Relaxed surfaces of Mg2PbN (P63/mmc)

Miller indices refer to the conventional cell with roughly a = 3.3 Å, c = 15.2 Å. A slab's termination, or an adsorbate's site, needn't be the most stable one. Unless it was free, the lattice is the bulk crystal's, which may come from another functional.

A (0001) slab (4 Mg, 2 N and 2 Pb atoms), relaxed in r2SCAN with the first 3 atoms held:
8
Lattice="3.2734 0 0 -1.6367 2.8348 0 0 0 26.8019" pbc="T T F"
N 0 0 11.001
Mg 0 1.89 12.011
Pb 1.637 0.945 14.791
Pb 0 1.89 7.097
Mg 1.637 0.945 9.996
Mg 0 1.89 17.4
N 0 0 18.563
Mg 1.637 0.945 19.433
